Relaxed crystal structures

TlV3O8 (Cmcm), relaxed in r2SCAN:
{"group": "Cmcm", "cell": {"a": 3.534, "b": 20.917, "c": 8.608}, "sites": [["Tl", "4c", 0, 0.0119, 0.25], ["V", "4c", 0, 0.7526, 0.25], ["V", "8f", 0, 0.3631, 0.0656], ["O", "4c", 0, 0.2818, 0.25], ["O", "4c", 0, 0.4073, 0.25], ["O", "8f", 0, 0.8398, 0.0903], ["O", "8f", 0, 0.7042, 0.0984], ["O", "8f", 0, 0.4241, 0.9511]]}

ReB3O8 (Amm2), relaxed in r2SCAN:
{"group": "Amm2", "cell": {"a": 5.418, "b": 12.31, "c": 4.448}, "sites": [["Re", "2b", 0.5, 0, 0.645], ["B", "2a", 0, 0, 0.2206], ["B", "4d", 0, 0.199, 0.1487], ["O", "4d", 0, 0.0949, 0.0464], ["O", "4d", 0, 0.2149, 0.455], ["O", "4c", 0.2282, 0, 0.4272], ["O", "4e", 0.5, 0.1113, 0.8682]]}

InV3O8 (P21/m), relaxed in r2SCAN:
{"group": "P2_1/m", "cell": {"a": 5.046, "b": 8.388, "c": 7.801, "beta": 79.97}, "sites": [["In", "2e", 0.5285, 0.75, 0.4294], ["V", "2e", 0.5709, 0.25, 0.0701], ["V", "4f", 0.0461, 0.0545, 0.1855], ["O", "2e", 0.3999, 0.25, 0.9161], ["O", "2e", 0.9009, 0.25, 0.2569], ["O", "4f", 0.9038, 0.9351, 0.3347], ["O", "4f", 0.3666, 0.1004, 0.2255], ["O", "4f", 0.8193, 0.0878, 0.0061]]}
